Relaxed structures: Pm-3n V3Si(110) on F-43m NdPdBi(110)

1 cell of V3Si(110) on 1 of NdPdBi(110), with [001] along [1-10]; the film is strained by +2.8% and +2.8% in the plane and −2.2% along its normal. The learned potential PET-MAD placed the film on the substrate, for up to three pairs of terminations. DFT then relaxed up to 6 Å on each side of the interface, with the rest of the substrate held and the rest of the film rigid, and the same atoms of each slab alone.

The interface (10 Bi, 10 Nd, 10 Pd, 8 Si and 24 V atoms), relaxed in r2SCAN+rVV10:
62
Lattice="4.8059 0 0 0 6.7966 0 0 0 50.4" pbc="T T F"
Bi 2.405 0.019 7.282
Nd 2.404 3.409 7.363
Pd 0.005 5.11 7.56
Nd 0 6.788 9.743
Pd 2.402 1.71 9.775
Bi 4.804 3.364 9.798
Bi 2.403 0 12.224
Nd 2.403 3.398 12.224
Pd 0 5.097 12.224
Nd 0 0 14.627
Pd 2.403 1.699 14.627
Bi 0 3.398 14.627
Bi 2.403 0 17.03
Nd 2.403 3.398 17.03
Pd 0 5.097 17.03
Nd 0 0 19.433
Pd 2.403 1.699 19.433
Bi 0 3.398 19.433
Bi 2.403 0 21.836
Nd 2.403 3.398 21.836
Pd 0 5.097 21.836
Nd 0 0 24.239
Pd 2.403 1.699 24.239
Bi 0 3.398 24.239
Pd 4.802 5.147 26.56
Nd 2.399 3.337 26.663
Bi 2.399 6.793 26.707
Bi 4.801 3.5 28.846
Nd 4.793 0.101 29.181
Pd 2.374 2.288 30.255
V 2.341 4.837 31.29
V 4.766 2.866 31.412
V 1.159 0.611 32.162
V 3.584 0.609 32.161
V 4.771 4.8 32.71
V 2.367 3.229 32.813
Si 2.368 5.667 33.685
Si 4.77 2.326 33.765
V 2.367 1.46 34.416
V 4.771 6.543 34.411
V 1.162 4.02 35.302
V 3.572 4.021 35.302
V 4.771 1.466 36.117
V 2.368 6.555 36.108
Si 2.368 2.315 36.88
Si 4.77 5.713 36.879
V 4.77 3.17 37.662
V 2.367 4.858 37.664
V 1.165 0.617 38.474
V 3.571 0.615 38.475
V 2.365 3.187 39.331
V 4.77 4.846 39.33
Si 4.768 2.329 40.102
Si 2.365 5.701 40.104
V 2.367 1.359 40.833
V 4.768 6.673 40.831
V 1.164 4.016 41.685
V 3.57 4.016 41.686
V 4.769 1.541 42.569
V 2.368 6.496 42.573
Si 2.367 2.235 43.093
Si 4.771 5.798 43.091

The slab of F-43m NdPdBi(110) alone (10 Bi, 10 Nd and 10 Pd atoms), relaxed in r2SCAN+rVV10:
30
Lattice="4.8059 0 0 0 6.7966 0 0 0 35.84" pbc="T T F"
Bi 2.405 0.019 6.971
Nd 2.404 3.409 7.052
Pd 0.005 5.11 7.249
Nd 0 6.788 9.431
Pd 2.402 1.71 9.463
Bi 4.804 3.364 9.487
Bi 2.403 0 11.913
Nd 2.403 3.398 11.913
Pd 0 5.097 11.913
Nd 0 0 14.316
Pd 2.403 1.699 14.316
Bi 0 3.398 14.316
Bi 2.403 0 16.719
Nd 2.403 3.398 16.719
Pd 0 5.097 16.719
Nd 0 0 19.122
Pd 2.403 1.699 19.122
Bi 0 3.398 19.122
Bi 2.403 0 21.525
Nd 2.403 3.398 21.525
Pd 0 5.097 21.525
Nd 0 0 23.927
Pd 2.403 1.699 23.927
Bi 0 3.398 23.927
Pd 0 5.137 26.342
Bi 2.403 6.761 26.321
Nd 2.403 3.39 26.353
Pd 2.403 1.704 28.532
Nd 0.001 0.021 28.663
Bi 0 3.429 28.858

The strained slab of Pm-3n V3Si(110) alone (8 Si and 24 V atoms), relaxed in r2SCAN+rVV10:
32
Lattice="4.8059 0 0 0 6.7966 0 0 0 25.6" pbc="T T F"
V 4.763 3.021 6.932
V 2.359 5.08 6.932
V 1.158 0.653 7.804
V 3.561 0.653 7.804
V 2.359 3.294 8.285
V 4.762 4.808 8.284
Si 4.762 2.401 9.296
Si 2.359 5.701 9.296
V 2.359 1.498 9.975
V 4.762 6.604 9.975
V 1.158 4.051 10.865
V 3.561 4.051 10.865
V 4.763 1.508 11.675
V 2.359 6.594 11.675
Si 2.36 2.353 12.444
Si 4.762 5.75 12.443
V 4.762 3.208 13.226
V 2.359 4.895 13.227
V 1.157 0.654 14.038
V 3.563 0.652 14.039
V 2.357 3.225 14.895
V 4.762 4.884 14.894
Si 4.76 2.367 15.666
Si 2.357 5.739 15.668
V 2.359 1.396 16.397
V 4.76 6.71 16.395
V 1.156 4.053 17.249
V 3.562 4.053 17.25
V 4.761 1.578 18.133
V 2.36 6.534 18.137
Si 2.359 2.272 18.657
Si 4.763 5.835 18.655

The interface (10 Bi, 10 Nd, 10 Pd, 8 Si and 24 V atoms), relaxed in r2SCAN+rVV10:
62
Lattice="4.8059 0 0 0 6.7966 0 0 0 50.4" pbc="T T F"
Bi 2.405 0.019 7.253
Nd 2.404 3.409 7.334
Pd 0.005 5.11 7.53
Pd 2.402 1.71 9.745
Nd 0 6.788 9.713
Bi 4.804 3.364 9.769
Bi 2.403 0 12.195
Nd 2.403 3.398 12.195
Pd 0 5.097 12.195
Nd 0 0 14.598
Pd 2.403 1.699 14.598
Bi 0 3.398 14.598
Bi 2.403 0 17.001
Nd 2.403 3.398 17.001
Pd 0 5.097 17.001
Nd 0 0 19.404
Pd 2.403 1.699 19.404
Bi 0 3.398 19.404
Bi 2.403 0 21.807
Nd 2.403 3.398 21.807
Pd 0 5.097 21.807
Nd 0 0 24.21
Pd 2.403 1.699 24.21
Bi 0 3.398 24.21
Bi 2.403 0.054 26.557
Pd 0 5.085 26.571
Nd 2.403 3.446 26.709
Nd 0 0.311 28.778
Bi 0 3.655 29.276
Pd 2.403 1.909 29.353
Si 2.403 6.461 30.561
V 2.403 3.87 31.098
V 4.805 5.713 31.257
V 1.231 1.389 32.007
V 3.572 1.389 32.007
V 4.804 4.048 32.675
V 2.401 5.627 32.841
Si 2.402 3.174 33.559
Si 4.805 6.562 33.617
V 2.402 0.656 34.321
V 4.805 2.341 34.294
V 1.204 4.871 35.188
V 3.599 4.871 35.188
V 0 0.638 36.003
V 2.4 2.317 36.003
Si 4.804 3.177 36.786
Si 2.402 6.575 36.787
V 2.401 4.032 37.571
V 4.804 5.72 37.569
V 1.2 1.475 38.371
V 3.605 1.476 38.371
V 4.804 4.051 39.229
V 2.4 5.755 39.266
Si 2.4 3.168 39.963
Si 4.802 6.581 39.978
V 4.802 2.219 40.772
V 2.402 0.725 40.929
V 1.182 4.837 41.512
V 3.617 4.841 41.514
V 0.007 0.614 42.359
V 2.401 2.535 42.398
Si 4.804 3.14 43.049

The strained slab of Pm-3n V3Si(110) alone (8 Si and 24 V atoms), relaxed in r2SCAN+rVV10:
32
Lattice="4.8059 0 0 0 6.7966 0 0 0 25.6" pbc="T T F"
Si 2.4 6.793 6.498
V 2.393 4.25 7.242
V 4.803 6.196 7.169
V 1.185 1.627 8.062
V 3.616 1.627 8.062
V 4.804 4.28 8.681
V 2.401 5.805 8.774
Si 2.401 3.346 9.612
Si 4.803 6.708 9.619
V 2.4 0.798 10.337
V 4.804 2.491 10.319
V 1.192 5.025 11.208
V 3.61 5.025 11.208
V 0 0.787 12.017
V 2.4 2.466 12.017
Si 4.804 3.326 12.8
Si 2.401 6.723 12.801
V 2.401 4.181 13.584
V 4.804 5.868 13.583
V 1.2 1.624 14.385
V 3.605 1.625 14.385
V 4.804 4.2 15.243
V 2.4 5.903 15.28
Si 2.4 3.316 15.977
Si 4.802 6.729 15.992
V 4.802 2.368 16.786
V 2.401 0.874 16.943
V 1.182 4.986 17.526
V 3.617 4.989 17.528
V 0.007 0.763 18.373
V 2.401 2.684 18.412
Si 4.804 3.288 19.063

The interface (10 Bi, 10 Nd, 10 Pd, 8 Si and 24 V atoms), relaxed in r2SCAN+rVV10:
62
Lattice="4.8059 0 0 0 6.7966 0 0 0 50.4" pbc="T T F"
Bi 2.405 0.019 7.401
Nd 2.404 3.409 7.482
Pd 0.005 5.11 7.678
Pd 2.402 1.71 9.893
Bi 4.804 3.364 9.916
Nd 0 6.788 9.861
Bi 2.403 0 12.343
Nd 2.403 3.398 12.343
Pd 0 5.097 12.343
Nd 0 0 14.745
Pd 2.403 1.699 14.745
Bi 0 3.398 14.745
Bi 2.403 0 17.148
Nd 2.403 3.398 17.148
Pd 0 5.097 17.148
Nd 0 0 19.551
Pd 2.403 1.699 19.551
Bi 0 3.398 19.551
Bi 2.403 0 21.954
Nd 2.403 3.398 21.954
Pd 0 5.097 21.954
Nd 0 0 24.357
Pd 2.403 1.699 24.357
Bi 0 3.398 24.357
Nd 2.383 3.399 26.75
Pd 4.784 5.11 26.693
Bi 2.394 0.002 26.801
Bi 4.789 3.319 29.101
Pd 2.452 1.673 29.17
Nd 4.8 6.678 29.281
Si 3.406 4.883 31.239
Si 1.257 1.67 31.268
V 3.626 2.284 31.737
V 1.06 4.285 31.765
V 4.756 6.668 32.634
V 2.355 6.671 32.664
V 1.165 2.516 33.5
V 3.571 4.051 33.495
Si 3.567 1.578 34.252
Si 1.158 4.986 34.258
V 1.163 0.711 35.025
V 3.554 5.85 35.028
V 2.352 3.279 35.871
V 4.756 3.283 35.866
V 3.558 0.722 36.705
V 1.153 5.839 36.705
Si 1.154 1.581 37.489
Si 3.557 4.979 37.488
V 3.557 2.445 38.234
V 1.155 4.115 38.236
V 2.357 6.677 39.056
V 4.76 6.678 39.056
V 3.556 4.142 39.949
V 1.154 2.418 39.95
Si 3.556 1.567 40.622
Si 1.152 4.992 40.624
V 1.156 0.617 41.606
V 3.555 5.942 41.602
V 2.347 3.274 42.144
V 4.757 3.278 42.145
V 3.565 0.867 42.981
V 1.152 5.683 42.983

The strained slab of Pm-3n V3Si(110) alone (8 Si and 24 V atoms), relaxed in r2SCAN+rVV10:
32
Lattice="4.8059 0 0 0 6.7966 0 0 0 25.6" pbc="T T F"
Si 1.127 1.709 6.905
Si 3.53 4.862 6.905
V 3.53 2.357 7.458
V 1.127 4.215 7.458
V 2.328 6.684 8.276
V 4.731 6.685 8.276
V 1.125 2.54 9.195
V 3.529 4.033 9.195
Si 3.529 1.562 9.93
Si 1.126 5.01 9.93
V 1.127 0.718 10.695
V 3.529 5.855 10.695
V 2.327 3.286 11.555
V 4.73 3.286 11.555
V 3.53 0.727 12.38
V 1.124 5.845 12.38
Si 1.125 1.587 13.164
Si 3.528 4.985 13.163
V 3.529 2.451 13.91
V 1.127 4.121 13.911
V 2.329 6.683 14.732
V 4.731 6.684 14.731
V 1.125 2.424 15.626
V 3.528 4.148 15.624
Si 3.528 1.572 16.298
Si 1.124 4.997 16.299
V 1.128 0.623 17.282
V 3.527 5.948 17.278
V 2.319 3.279 17.819
V 4.729 3.284 17.821
V 3.537 0.873 18.656
V 1.124 5.689 18.659
